Relaxed surfaces of LaMnSi (P4/nmm)

Miller indices refer to the conventional cell with roughly a = 4.2 Å, c = 7.4 Å. A slab's termination, or an adsorbate's site, needn't be the most stable one. Unless it was free, the lattice is the bulk crystal's, which may come from another functional.

A (001) slab with C added as an adsorbate (CLa4Mn4Si4, net moment 0.5 μB), relaxed in RPBE with the first 8 atoms held:
13
Lattice="4.1918 4.1918 0 -4.1918 4.1918 0 0 0 20.4938" pbc="T T F"
La -1.048 3.144 6.629
La 3.144 3.144 6.629
Si 1.048 1.048 7.597
Si 1.048 5.24 7.597
Mn -1.048 1.048 8.997
Mn -3.144 3.144 8.997
Mn 1.048 3.144 8.997
Mn -1.048 5.24 8.997
Si -0.983 3.144 10.379
Si 3.125 3.144 10.406
La -3.053 5.129 11.624
La 1.139 5.35 11.624
C -1.698 3.144 12.101
